Relaxed surfaces of In3Si23 (Pm-3n)

Miller indices refer to the conventional cell with roughly a = 10.2 Å. A slab's termination, or an adsorbate's site, needn't be the most stable one. Unless it was free, the lattice is the bulk crystal's, which may come from another functional.

A (100) slab (18 In and 138 Si atoms), relaxed in r2SCAN with the first 52 atoms held:
156
Lattice="10.1888 0 0 0 10.1888 0 0 0 43.7115" pbc="T T F"
In 2.547 0 17.359
In 7.642 0 17.359
Si 0 2.547 17.359
Si 1.963 3.9 17.359
Si 8.226 3.9 17.359
Si 1.963 6.289 17.359
Si 8.226 6.289 17.359
Si 0 7.642 17.359
Si 5.094 1.963 18.554
Si 5.094 8.226 18.554
Si 3.217 3.217 19.236
Si 6.971 3.217 19.236
Si 3.217 6.971 19.236
Si 6.971 6.971 19.236
Si 0 1.195 19.322
Si 0 8.994 19.322
Si 5.094 0 19.906
In 0 5.094 19.906
Si 3.9 5.094 20.49
Si 6.289 5.094 20.49
Si 1.877 1.877 20.576
Si 8.312 1.877 20.576
Si 1.877 8.312 20.576
Si 8.312 8.312 20.576
Si 3.132 0 21.258
Si 7.057 0 21.258
In 5.094 2.547 22.453
Si 1.195 3.132 22.453
Si 8.994 3.132 22.453
Si 2.547 5.094 22.453
Si 7.642 5.094 22.453
Si 1.195 7.057 22.453
Si 8.994 7.057 22.453
In 5.094 7.642 22.453
Si 3.132 0 23.648
Si 7.057 0 23.648
Si 1.877 1.877 24.33
Si 8.312 1.877 24.33
Si 1.877 8.312 24.33
Si 8.312 8.312 24.33
Si 3.9 5.094 24.416
Si 6.289 5.094 24.416
Si 5.094 0 25
In 0 5.094 25
Si 0 1.195 25.585
Si 0 8.994 25.585
Si 3.217 3.217 25.67
Si 6.971 3.217 25.67
Si 3.217 6.971 25.67
Si 6.971 6.971 25.67
Si 5.094 1.963 26.353
Si 5.094 8.226 26.353
Si 0 2.44 6.951
Si 0 7.748 6.951
In 3.189 0 7.179
In 7 0 7.179
Si 1.673 3.97 7.515
Si 8.516 3.97 7.515
Si 1.673 6.218 7.515
Si 8.516 6.218 7.515
Si 5.094 1.866 8.37
Si 5.094 8.322 8.37
Si 0 1.194 9.017
Si 3.266 3.19 9.031
Si 6.923 3.19 9.031
Si 3.266 6.999 9.031
Si 6.923 6.999 9.031
Si 0 8.995 9.017
In 0 5.094 9.654
Si 5.094 0 9.894
Si 1.846 1.86 10.346
Si 8.343 1.86 10.346
Si 3.906 5.094 10.289
Si 6.282 5.094 10.289
Si 1.846 8.329 10.346
Si 8.343 8.329 10.346
Si 3.073 0 11.13
Si 7.116 0 11.13
In 5.094 2.452 11.897
In 5.094 7.737 11.897
Si 1.188 3.134 12.227
Si 9.001 3.134 12.227
Si 2.542 5.094 12.25
Si 7.647 5.094 12.25
Si 1.188 7.055 12.227
Si 9.001 7.055 12.227
Si 3.106 0 13.504
Si 7.083 0 13.504
Si 1.868 1.898 14.132
Si 8.321 1.898 14.132
Si 1.868 8.29 14.132
Si 8.321 8.29 14.132
Si 3.903 5.094 14.21
Si 6.286 5.094 14.21
In 0 5.094 14.723
Si 5.094 0 14.821
Si 0 1.2 15.394
Si 0 8.989 15.394
Si 3.217 3.229 15.477
Si 6.972 3.229 15.477
Si 3.217 6.96 15.477
Si 6.972 6.96 15.477
Si 5.094 1.968 16.166
Si 5.094 8.221 16.166
In 2.546 0 27.492
In 7.642 0 27.492
Si 0 2.548 27.547
Si 0 7.641 27.547
Si 1.964 3.899 27.553
Si 8.225 3.899 27.553
Si 1.964 6.29 27.553
Si 8.225 6.29 27.553
Si 5.094 1.97 28.738
Si 5.094 8.219 28.738
Si 3.22 3.231 29.435
Si 6.968 3.231 29.435
Si 3.22 6.957 29.435
Si 6.968 6.957 29.435
Si 0 1.197 29.507
Si 0 8.992 29.507
Si 5.094 0 30.069
In 0 5.094 30.167
Si 3.904 5.094 30.706
Si 6.285 5.094 30.706
Si 1.879 1.87 30.765
Si 8.31 1.87 30.765
Si 1.879 8.319 30.765
Si 8.31 8.319 30.765
Si 3.142 0 31.416
Si 7.047 0 31.416
Si 1.192 3.137 32.636
Si 8.997 3.137 32.636
Si 1.192 7.052 32.636
Si 8.997 7.052 32.636
Si 2.523 5.094 32.651
Si 7.666 5.094 32.651
In 5.094 2.688 33.332
In 5.094 7.5 33.332
Si 3.15 0 33.785
Si 7.039 0 33.785
Si 1.959 1.9 34.494
Si 8.23 1.9 34.494
Si 1.959 8.289 34.494
Si 8.23 8.289 34.494
Si 3.858 5.094 34.632
Si 6.331 5.094 34.632
Si 5.094 0 35.1
Si 0 1.089 35.351
Si 0 9.1 35.351
In 0 5.094 35.748
Si 3.156 3.269 35.917
Si 7.032 3.269 35.917
Si 3.156 6.92 35.917
Si 7.032 6.92 35.917
Si 5.094 2.092 36.114
Si 5.094 8.097 36.114

A (210) slab (18 In and 138 Si atoms), relaxed in r2SCAN with the first 59 atoms held:
156
Lattice="10.1888 0 0 0 22.7828 0 0 0 27.8188" pbc="T T F"
Si 1.877 5.396 11.486
Si 8.312 5.396 11.486
Si 0 6.823 11.536
In 5.094 3.417 11.727
In 2.547 9.113 11.727
In 7.642 9.113 11.727
In 5.094 14.809 11.727
Si 0 11.403 11.917
Si 1.877 12.83 11.967
Si 8.312 12.83 11.967
Si 1.195 15.07 12.249
Si 8.994 15.07 12.249
Si 3.217 0.24 12.566
Si 6.971 0.24 12.566
Si 1.963 21.039 12.795
Si 8.226 21.039 12.795
Si 5.094 6.835 12.866
Si 5.094 11.06 12.948
In 0 18.226 12.866
Si 3.9 17.703 13.127
Si 6.289 17.703 13.127
Si 1.877 2.038 13.165
Si 8.312 2.038 13.165
Si 3.132 5.625 13.47
Si 7.057 5.625 13.47
Si 0 7.892 13.673
Si 3.217 12.231 13.765
Si 6.971 12.231 13.765
Si 5.094 0.191 13.993
Si 5.094 8.922 14.016
Si 0 10.252 14.005
Si 2.547 15.948 14.005
Si 7.642 15.948 14.005
Si 0 21.644 14.005
Si 3.217 19.665 14.245
Si 6.971 19.665 14.245
Si 0 1.221 14.337
Si 3.132 3.488 14.539
Si 7.057 3.488 14.539
Si 1.877 7.075 14.844
Si 8.312 7.075 14.844
Si 3.9 14.192 14.883
Si 6.289 14.192 14.883
Si 5.094 2.278 15.144
In 0 13.67 15.144
Si 5.094 20.836 15.062
Si 1.963 10.857 15.214
Si 8.226 10.857 15.214
Si 3.217 8.873 15.444
Si 6.971 8.873 15.444
Si 1.195 16.826 15.76
Si 8.994 16.826 15.76
Si 1.877 19.066 16.043
Si 8.312 19.066 16.043
Si 0 20.493 16.092
In 2.547 0 16.283
In 7.642 0 16.283
In 5.094 5.696 16.283
In 5.094 17.087 16.283
In 5.094 21.579 6.158
In 1.808 18.353 7.04
In 8.381 18.353 7.04
Si 1.95 21.942 7.322
Si 8.239 21.942 7.322
In 0 5.509 7.433
Si 0 20.574 7.408
In 5.094 12.938 7.469
Si 1.142 1.254 7.863
Si 9.047 1.254 7.863
Si 1.913 7.398 8.197
Si 8.276 7.398 8.197
Si 1.801 11.369 8.297
Si 8.388 11.369 8.297
Si 5.094 20.04 8.395
Si 5.094 15.793 8.505
Si 2.895 9.407 8.664
Si 7.293 9.407 8.664
Si 3.976 4.034 8.931
Si 6.213 4.034 8.931
Si 0 17.079 8.968
Si 3.272 21.315 9.176
Si 6.917 21.315 9.176
Si 2.546 2.273 9.443
Si 7.643 2.273 9.443
Si 0 8.073 9.502
Si 5.094 9.327 9.505
Si 5.094 17.982 9.488
Si 0 10.5 9.622
Si 3.363 14.764 9.611
Si 6.825 14.764 9.611
Si 0 19.402 9.573
Si 3.179 6.085 9.662
Si 7.01 6.085 9.662
Si 3.054 12.48 9.946
Si 7.135 12.48 9.946
In 0 22.518 9.999
Si 3.902 0.515 10.319
Si 6.287 0.515 10.319
Si 1.749 16.256 10.284
Si 8.439 16.256 10.284
Si 5.094 7.176 10.515
Si 5.094 11.414 10.607
Si 2 19.993 10.672
Si 8.189 19.993 10.672
Si 3.202 17.986 10.889
Si 6.986 17.986 10.889
Si 1.194 3.156 11.195
Si 8.995 3.156 11.195
Si 0 2.254 16.458
Si 1.872 3.698 16.524
Si 8.316 3.698 16.524
Si 1.193 5.944 16.8
Si 8.996 5.944 16.8
Si 3.191 13.891 17.114
Si 6.998 13.891 17.114
Si 1.988 11.895 17.351
Si 8.201 11.895 17.351
Si 5.094 20.467 17.402
Si 5.094 1.909 17.5
Si 3.907 8.602 17.693
Si 6.282 8.602 17.693
Si 1.707 15.608 17.722
Si 8.481 15.608 17.722
In 0 9.128 17.893
Si 3.078 19.361 18.042
Si 7.111 19.361 18.042
Si 3.186 3.02 18.342
Si 7.003 3.02 18.342
Si 3.321 17.094 18.436
Si 6.868 17.094 18.436
Si 0 21.403 18.364
Si 0 1.036 18.503
Si 0 12.595 18.473
Si 5.094 13.798 18.515
Si 5.094 22.544 18.524
Si 2.545 6.829 18.551
Si 7.643 6.829 18.551
Si 3.417 10.644 18.815
Si 6.772 10.644 18.815
Si 3.98 5.069 19.061
Si 6.208 5.069 19.061
Si 0 14.871 19.118
Si 5.094 16.022 19.332
Si 2.915 22.471 19.386
Si 7.274 22.471 19.386
Si 1.807 20.524 19.629
Si 8.382 20.524 19.629
Si 1.912 1.697 19.771
Si 8.277 1.697 19.771
Si 5.094 11.872 19.908
Si 1.652 9.886 20.096
Si 8.537 9.886 20.096
Si 1.165 7.676 20.245
Si 9.023 7.676 20.245
Si 0 11.374 20.51
In 0 3.249 21.117

A (320) slab (24 In and 184 Si atoms), relaxed in r2SCAN with the first 82 atoms held:
208
Lattice="10.1888 0 0 0 36.7361 0 0 0 27.4281" pbc="T T F"
Si 5.094 15.448 11.418
Si 1.877 22.384 11.409
Si 8.312 22.384 11.409
Si 0 14.129 11.595
Si 0 16.513 11.631
Si 3.132 18.787 11.551
Si 7.057 18.787 11.551
In 5.094 32.497 11.595
Si 3.217 24.243 11.78
Si 6.971 24.243 11.78
Si 5.094 3.496 11.859
Si 3.217 12.196 12.078
Si 6.971 12.196 12.078
Si 2.547 8.478 12.301
Si 7.642 8.478 12.301
Si 5.094 17.662 12.301
Si 5.094 36.03 12.301
Si 3.217 4.759 12.524
Si 6.971 4.759 12.524
Si 5.094 13.459 12.744
Si 3.217 29.449 12.822
Si 6.971 29.449 12.822
Si 0 0.443 12.971
Si 0 2.826 13.008
In 5.094 21.194 13.008
Si 3.132 34.904 13.051
Si 7.057 34.904 13.051
Si 5.094 1.508 13.184
Si 1.877 31.307 13.193
Si 8.312 31.307 13.193
Si 1.963 27.508 13.295
Si 8.226 27.508 13.295
Si 3.9 6.844 13.39
Si 6.289 6.844 13.39
Si 1.877 19.26 13.491
Si 8.312 19.26 13.491
Si 1.195 21.518 13.494
Si 8.994 21.518 13.494
Si 0 17.838 13.619
In 0 6.358 13.714
In 2.547 15.542 13.714
In 7.642 15.542 13.714
In 0 24.726 13.714
Si 0 13.246 13.809
Si 1.195 9.566 13.934
Si 8.994 9.566 13.934
Si 1.877 11.824 13.937
Si 8.312 11.824 13.937
Si 3.9 24.24 14.038
Si 6.289 24.24 14.038
Si 1.963 3.576 14.133
Si 8.226 3.576 14.133
Si 5.094 29.577 14.244
Si 1.877 36.513 14.235
Si 8.312 36.513 14.235
In 5.094 9.89 14.42
Si 0 28.259 14.42
Si 3.132 32.916 14.377
Si 7.057 32.916 14.377
Si 0 30.642 14.457
Si 3.217 1.636 14.606
Si 6.971 1.636 14.606
Si 5.094 17.625 14.684
Si 3.217 26.325 14.904
Si 6.971 26.325 14.904
Si 5.094 13.423 15.127
Si 2.547 22.607 15.127
Si 7.642 22.607 15.127
Si 5.094 31.791 15.127
Si 3.217 18.889 15.35
Si 6.971 18.889 15.35
Si 3.217 6.842 15.648
Si 6.971 6.842 15.648
Si 5.094 27.589 15.57
Si 0 14.572 15.797
Si 0 16.955 15.833
In 5.094 35.323 15.833
Si 3.132 12.298 15.877
Si 7.057 12.298 15.877
Si 1.877 8.7 16.019
Si 8.312 8.7 16.019
Si 5.094 15.637 16.01
In 0 34.121 6.035
In 5.094 27.264 6.729
Si 1.973 3.085 7.541
Si 8.216 3.085 7.541
Si 1.829 35.832 7.518
Si 8.36 35.832 7.518
Si 2.975 1.067 7.626
Si 7.214 1.067 7.626
Si 1.876 27.804 7.915
Si 8.312 27.804 7.915
In 5.094 6.612 8.014
Si 1.145 29.987 7.964
Si 9.044 29.987 7.964
Si 0 26.611 8.39
Si 5.094 1.19 8.568
Si 0 2.488 8.623
Si 0 0.06 8.729
Si 3.21 4.599 8.766
Si 6.979 4.599 8.766
Si 3.982 32.747 8.765
Si 6.207 32.747 8.765
In 0 11.654 9.142
Si 5.094 25.94 9.082
Si 5.094 21.805 9.236
Si 3.16 34.859 9.199
Si 7.029 34.859 9.199
Si 5.094 3.377 9.513
Si 2.542 31.088 9.481
Si 7.646 31.088 9.481
Si 3.303 27.301 9.723
Si 6.886 27.301 9.723
Si 5.094 36.003 9.905
Si 0 22.887 10.009
Si 1.812 17.28 10.31
Si 8.377 17.28 10.31
Si 0 25.229 10.309
In 0 28.754 10.296
In 2.515 1.926 10.366
In 7.674 1.926 10.366
Si 5.094 23.966 10.36
Si 1.925 13.299 10.451
Si 8.264 13.299 10.451
Si 1.888 5.127 10.619
Si 8.301 5.127 10.619
Si 2.911 15.348 10.613
Si 7.278 15.348 10.613
Si 3.898 29.437 10.556
Si 6.291 29.437 10.556
Si 0 3.711 10.769
Si 1.122 7.318 10.849
Si 9.067 7.318 10.849
Si 3.556 20.938 10.756
Si 6.633 20.938 10.756
Si 0 35.928 10.967
Si 1.195 32.193 11.11
Si 8.994 32.193 11.11
Si 1.854 34.46 11.101
Si 8.335 34.46 11.101
Si 1.956 26.166 11.321
Si 8.233 26.166 11.321
Si 3.986 10.101 11.643
Si 6.203 10.101 11.643
Si 3.983 20.985 15.808
Si 6.205 20.985 15.808
Si 1.985 4.892 16.098
Si 8.204 4.892 16.098
Si 1.856 33.382 16.327
Si 8.333 33.382 16.327
Si 1.195 35.651 16.328
Si 8.994 35.651 16.328
Si 0 31.913 16.455
Si 1.122 23.776 16.576
Si 9.066 23.776 16.576
Si 3.558 10.146 16.67
Si 6.631 10.146 16.67
Si 0 27.385 16.662
Si 2.906 15.709 16.814
Si 7.283 15.709 16.814
Si 1.887 25.969 16.81
Si 8.302 25.969 16.81
Si 3.9 1.655 16.868
Si 6.289 1.655 16.868
Si 1.936 17.765 16.967
Si 8.253 17.765 16.967
In 0 2.484 17.11
Si 0 5.661 17.115
Si 5.094 7.123 17.064
Si 1.797 13.782 17.143
Si 8.392 13.782 17.143
In 2.516 29.174 17.063
In 7.673 29.174 17.063
Si 0 8.062 17.346
Si 5.094 31.853 17.523
Si 3.268 3.772 17.742
Si 6.921 3.772 17.742
Si 5.094 27.736 17.913
Si 2.524 0.045 17.962
Si 7.665 0.045 17.962
Si 5.094 9.275 18.203
In 0 19.401 18.244
Si 3.165 33.005 18.231
Si 7.023 33.005 18.231
Si 5.094 5.137 18.297
Si 3.203 26.525 18.658
Si 6.986 26.525 18.658
Si 0 31.056 18.697
Si 3.978 35.124 18.686
Si 6.211 35.124 18.686
Si 0 28.629 18.8
Si 5.094 29.929 18.857
Si 1.142 1.254 19.422
Si 9.046 1.254 19.422
Si 0 4.768 19.423
In 1.778 7.065 19.455
In 8.411 7.065 19.455
In 5.094 24.599 19.57
Si 1.949 3.403 19.667
Si 8.24 3.403 19.667
Si 2.974 30.053 19.796
Si 7.215 30.053 19.796
Si 1.969 28.035 19.89
Si 8.22 28.035 19.89
Si 1.829 32.024 19.91
Si 8.36 32.024 19.91
In 5.094 3.968 20.733
In 0 33.807 21.294

A (310) slab (24 In and 184 Si atoms), relaxed in r2SCAN with the first 110 atoms held:
208
Lattice="10.1888 0 0 0 32.2197 0 0 0 29.937" pbc="T T F"
Si 3.132 14.021 11.625
Si 7.057 14.021 11.625
Si 1.195 23.544 11.752
Si 8.994 23.544 11.752
Si 0 9.539 11.86
Si 5.094 19.475 11.876
Si 5.094 6.301 12.13
Si 0 16.237 12.146
Si 1.195 2.232 12.254
Si 8.994 2.232 12.254
Si 3.132 11.754 12.381
Si 7.057 11.754 12.381
Si 5.094 17.208 12.632
In 5.094 2.416 12.808
Si 5.094 10.471 12.808
Si 0 18.526 12.808
In 0 26.581 12.808
Si 1.877 4.409 12.851
Si 8.312 4.409 12.851
Si 3.217 20.519 12.851
Si 6.971 20.519 12.851
Si 3.9 26.027 12.993
Si 6.289 26.027 12.993
Si 0 5.815 13.101
Si 1.963 29.376 13.136
Si 8.226 29.376 13.136
Si 1.877 15.262 13.19
Si 8.312 15.262 13.19
Si 3.217 31.372 13.19
Si 6.971 31.372 13.19
In 2.547 8.055 13.614
In 7.642 8.055 13.614
Si 2.547 24.165 13.614
Si 7.642 24.165 13.614
Si 1.877 0.848 14.038
Si 8.312 0.848 14.038
Si 3.217 16.957 14.038
Si 6.971 16.957 14.038
Si 0 10.295 14.127
Si 1.963 18.954 14.091
Si 8.226 18.954 14.091
Si 3.9 22.303 14.235
Si 6.289 22.303 14.235
Si 5.094 5.638 14.419
Si 1.877 11.701 14.377
Si 8.312 11.701 14.377
In 5.094 13.693 14.419
In 0 21.748 14.419
Si 3.217 27.811 14.377
Si 6.971 27.811 14.377
Si 0 29.803 14.419
Si 5.094 31.122 14.596
Si 3.132 4.355 14.847
Si 7.057 4.355 14.847
Si 1.195 13.878 14.974
Si 8.994 13.878 14.974
Si 5.094 9.809 15.098
Si 0 32.093 15.082
Si 0 6.571 15.368
Si 5.094 28.855 15.352
Si 1.195 24.785 15.476
Si 8.994 24.785 15.476
Si 3.132 2.088 15.603
Si 7.057 2.088 15.603
Si 5.094 7.542 15.854
Si 5.094 0.805 16.03
Si 0 8.86 16.03
In 0 16.915 16.03
In 5.094 24.97 16.03
Si 3.217 10.853 16.073
Si 6.971 10.853 16.073
Si 1.877 26.963 16.073
Si 8.312 26.963 16.073
Si 3.9 16.361 16.215
Si 6.289 16.361 16.215
Si 0 28.369 16.323
Si 1.877 5.596 16.412
Si 8.312 5.596 16.412
Si 1.963 19.71 16.358
Si 8.226 19.71 16.358
Si 3.217 21.706 16.412
Si 6.971 21.706 16.412
Si 2.547 14.499 16.836
Si 7.642 14.499 16.836
In 2.547 30.609 16.836
In 7.642 30.609 16.836
Si 0 0.629 17.349
Si 3.217 7.292 17.26
Si 6.971 7.292 17.26
Si 1.963 9.288 17.313
Si 8.226 9.288 17.313
Si 1.877 23.401 17.26
Si 8.312 23.401 17.26
Si 3.9 12.637 17.457
Si 6.289 12.637 17.457
Si 1.877 2.035 17.599
Si 8.312 2.035 17.599
In 5.094 4.027 17.641
In 0 12.082 17.641
Si 3.217 18.145 17.599
Si 6.971 18.145 17.599
Si 0 20.137 17.641
Si 5.094 28.192 17.641
Si 5.094 21.456 17.818
Si 3.132 26.909 18.069
Si 7.057 26.909 18.069
Si 1.195 4.212 18.196
Si 8.994 4.212 18.196
Si 5.094 0.143 18.32
Si 0 22.427 18.304
In 5.094 30.796 6.665
In 1.817 27.457 7.122
In 8.372 27.457 7.122
Si 5.094 25.074 7.588
Si 0 29.641 7.723
Si 1.959 31.011 7.834
Si 8.23 31.011 7.834
In 0 5.277 8.103
Si 1.14 0.768 8.697
Si 9.049 0.768 8.697
Si 5.094 28.999 8.685
Si 3.55 23.823 8.842
Si 6.639 23.823 8.842
Si 0 25.946 8.843
Si 3.232 21.612 9.267
Si 6.957 21.612 9.267
Si 5.094 26.761 9.342
Si 3.267 30.148 9.604
Si 6.922 30.148 9.604
Si 5.094 20.365 9.702
Si 0 28.191 9.724
Si 1.853 6.699 9.797
Si 8.336 6.699 9.797
Si 1.827 24.944 9.952
Si 8.362 24.944 9.952
Si 3.979 3.382 10.124
Si 6.21 3.382 10.124
Si 2.533 1.583 10.393
Si 7.655 1.583 10.393
In 1.843 17.587 10.403
In 8.346 17.587 10.403
Si 2.961 8.562 10.492
Si 7.228 8.562 10.492
In 0 31.224 10.654
Si 0 19.849 10.813
Si 3.24 26.599 10.802
Si 6.948 26.599 10.802
Si 1.899 10.455 10.925
Si 8.29 10.455 10.925
Si 2.007 28.608 10.891
Si 8.182 28.608 10.891
Si 3.903 31.952 11.007
Si 6.286 31.952 11.007
Si 3.181 5.308 11.133
Si 7.008 5.308 11.133
Si 1.825 21.326 11.12
Si 8.364 21.326 11.12
In 5.094 22.96 11.143
Si 0 7.234 11.209
Si 5.094 8.563 11.371
Si 5.094 15.05 11.803
Si 3.455 24.66 18.284
Si 6.734 24.66 18.284
Si 5.094 19.229 18.506
Si 0 28.941 18.695
Si 1.238 15.076 18.789
Si 8.95 15.076 18.789
Si 0 18.213 18.943
Si 5.094 30.089 19.035
Si 5.094 23.401 19.207
Si 0 31.322 19.179
Si 3.168 1.084 19.306
Si 7.021 1.084 19.306
Si 3.906 6.673 19.44
Si 6.283 6.673 19.44
Si 2.005 17.221 19.376
Si 8.183 17.221 19.376
In 0 7.087 19.615
Si 1.976 9.974 19.588
Si 8.213 9.974 19.588
Si 3.158 12.021 19.612
Si 7.031 12.021 19.612
Si 1.832 27.893 19.781
Si 8.357 27.893 19.781
Si 2.909 29.871 19.849
Si 7.28 29.871 19.849
Si 2.557 4.81 20.052
Si 7.632 4.81 20.052
Si 3.977 3.002 20.302
Si 6.212 3.002 20.302
In 5.094 17.337 20.452
Si 5.094 11.274 20.598
Si 1.957 13.758 20.607
Si 8.232 13.758 20.607
Si 1.903 31.795 20.555
Si 8.286 31.795 20.555
Si 0 12.635 20.739
Si 3.322 8.482 20.845
Si 6.867 8.482 20.845
Si 0 10.308 20.842
In 0 1.153 21.865
Si 1.165 5.41 21.852
Si 9.023 5.41 21.852
Si 5.094 9.519 22.033
Si 1.566 7.624 22.087
Si 8.622 7.624 22.087
Si 0 9.101 22.916
In 5.094 6.865 22.967

A (221) slab (24 In and 184 Si atoms), relaxed in r2SCAN with the first 80 atoms held:
208
Lattice="14.4091 0 0 7.2045 21.6136 0 0 0 27.9423" pbc="T T F"
Si 3.602 8.405 11.424
In 10.807 8.405 11.424
Si 2.214 4.415 11.485
Si 11.754 19.844 11.647
Si 17.064 19.844 11.647
Si 13.04 10.988 11.761
Si 10.264 16.354 11.866
Si 14.409 12.892 12.005
Si 13.564 18.38 12.026
Si 13.564 2.132 12.131
Si 14.409 7.458 12.094
In 5.403 5.403 12.273
Si 9.006 5.403 12.273
Si 16.623 6.668 12.282
Si 4.99 14.946 12.264
Si 12.608 16.21 12.273
In 16.21 16.21 12.273
Si 8.049 19.482 12.415
Si 8.049 3.234 12.52
Si 7.205 8.721 12.541
Si 7.205 14.156 12.452
Si 11.35 5.26 12.68
Si 8.574 10.626 12.785
Si 4.55 1.77 12.899
Si 9.859 1.77 12.899
In 10.807 13.208 13.122
Si 18.011 13.208 13.122
Si 19.399 17.199 13.061
Si 4.99 9.218 13.183
Si 2.655 3.033 13.345
Si 11.754 3.033 13.345
Si 8.574 15.791 13.459
Si 11.35 21.157 13.564
Si 0.845 1.569 13.724
Si 7.205 17.695 13.703
Si 8.049 6.935 13.829
Si 7.205 12.261 13.792
Si 12.608 10.206 13.971
In 16.21 10.206 13.971
Si 4.99 11.471 13.98
Si 16.623 19.749 13.963
Si 9.006 21.013 13.971
In 19.813 21.013 13.971
Si 6.36 2.671 14.113
Si 13.564 8.037 14.218
Si 14.409 13.524 14.239
Si 14.409 18.959 14.15
Si 10.264 10.063 14.378
Si 13.04 15.429 14.483
Si 2.655 6.573 14.597
Si 11.754 6.573 14.597
Si 9.419 0.388 14.759
In 10.807 18.011 14.82
Si 18.011 18.011 14.82
Si 16.623 14.021 14.881
Si 4.55 7.836 15.044
Si 9.859 7.836 15.044
Si 13.04 20.594 15.157
Si 3.059 4.347 15.262
Si 7.205 0.885 15.402
Si 6.36 6.372 15.422
Si 13.564 11.738 15.527
Si 14.409 17.064 15.49
Si 12.195 2.938 15.661
Si 5.403 4.203 15.669
In 9.006 4.203 15.669
In 5.403 15.009 15.669
Si 9.006 15.009 15.669
Si 16.623 16.274 15.678
Si 14.409 2.148 15.848
Si 15.254 7.474 15.812
Si 8.049 12.84 15.917
Si 7.205 18.327 15.937
Si 11.35 14.866 16.076
Si 8.574 20.232 16.181
Si 4.55 11.376 16.295
Si 9.859 11.376 16.295
In 3.602 1.201 16.518
Si 10.807 1.201 16.518
Si 12.195 5.191 16.457
In 11.626 18.191 7.035
In 7.429 2.298 7.146
Si 2.214 0.619 7.177
Si 13.905 5.404 7.197
Si 9.717 8.955 7.223
Si 6.512 10.457 7.432
Si 20.013 17.934 7.449
Si 5.504 12.51 7.538
In 15.492 7.597 7.612
Si 0.096 0.016 7.836
In 17.951 21.299 7.838
Si 17.689 12.261 7.86
Si 7.189 16.34 7.959
Si 17.036 10.054 8.144
Si 9.452 16.546 8.117
Si 4.761 9.247 8.184
Si 10.582 20.587 8.349
Si 12.9 1.601 8.361
Si 2.097 2.567 8.413
Si 14.379 3.505 8.519
Si 7.015 19.456 8.597
Si 13.401 8.753 8.695
Si 11.333 9.742 8.689
Si 10.425 7.328 8.806
Si 6.447 14.257 8.756
Si 14.43 20.665 8.804
Si 7.444 4.551 8.867
Si 12.635 6.495 8.879
Si 8.224 9.798 8.895
In 10.433 3.176 9.036
Si 9.217 18.739 8.98
Si 11.792 13.687 9.23
Si 18.618 17.268 9.266
Si 8.603 0.904 9.405
Si 16.26 17.31 9.382
Si 5.313 5.252 9.465
Si 17.044 13.766 9.485
Si 15.309 15.305 9.526
Si 5.052 7.548 9.698
Si 3.676 3.62 9.76
Si 12.328 21.23 9.788
Si 9.962 15.017 9.881
Si 18.969 15.042 9.926
Si 8.666 6.237 10.049
In 5.232 11.323 10.108
In 1.805 0.48 10.214
Si 11.289 11.578 10.206
Si 7.287 2.673 10.338
Si 7.267 8.114 10.273
Si 8.099 13.61 10.327
Si 15.184 19.086 10.405
Si 16.595 10.099 10.497
Si 12.638 0.623 10.559
Si 5.068 1.873 10.582
Si 8.947 11.397 10.552
Si 14.362 9.345 10.731
Si 13.406 14.588 10.694
Si 14.403 3.929 10.835
Si 20.766 20.053 10.803
Si 10.29 0.443 11.032
Si 13.025 5.815 11.112
Si 9.852 18.577 11.224
Si 18.963 18.574 11.198
Si 16.618 12.361 11.348
Si 19.404 18.859 16.595
Si 11.762 12.643 16.718
Si 17.06 12.646 16.744
Si 1.384 3.791 16.83
Si 4.119 9.163 16.91
Si 14.415 5.677 17.107
Si 15.257 11.167 17.139
Si 14.456 0.261 17.211
Si 8.208 16.632 17.249
Si 9.341 7.734 17.36
Si 16.181 8.983 17.384
Si 12.666 19.823 17.39
Si 19.428 21.12 17.446
Si 6.429 12.134 17.537
Si 7.122 6.934 17.604
Si 13.515 17.61 17.616
Si 7.142 1.492 17.669
In 12.604 9.126 17.728
Si 10.324 19.641 17.736
In 16.381 19.897 17.835
Si 5.743 3.369 17.893
Si 17.054 16.178 18.017
Si 11.652 16.202 18.061
Si 9.357 2.058 18.244
Si 10.734 5.986 18.182
Si 9.286 9.99 18.155
Si 6.305 15.915 18.416
Si 9.096 4.354 18.478
Si 5.806 8.702 18.537
Si 18.978 17.453 18.458
Si 5.354 13.91 18.56
Si 17.405 13.952 18.676
Si 9.821 17.532 18.712
In 3.976 6.43 18.906
Si 12.397 12.481 18.963
Si 13.39 21.422 19.048
Si 3.984 2.278 19.136
Si 1.774 3.111 19.063
Si 6.965 5.055 19.076
Si 7.184 10.555 19.138
Si 1.008 0.853 19.247
Si 15.167 16.963 19.186
Si 14.599 11.764 19.345
Si 10.28 21.478 19.254
Si 14.439 6.101 19.423
Si 12.312 7.039 19.53
Si 15.918 8.005 19.582
Si 11.032 10.633 19.594
Si 9.648 0.359 19.758
Si 12.161 14.674 19.825
Si 18.987 21.166 19.798
Si 14.425 14.879 19.983
Si 14.313 9.59 20.106
In 3.663 9.921 20.104
Si 18.334 18.959 20.083
In 13.327 2.009 20.331
Si 16.11 18.71 20.404
Si 16.01 13.286 20.493
Si 15.102 20.762 20.511
Si 4.692 0.651 20.719
Si 14.913 4.202 20.745
In 6.981 7.308 20.797
Si 12.195 8.987 20.765
In 9.987 13.029 20.907
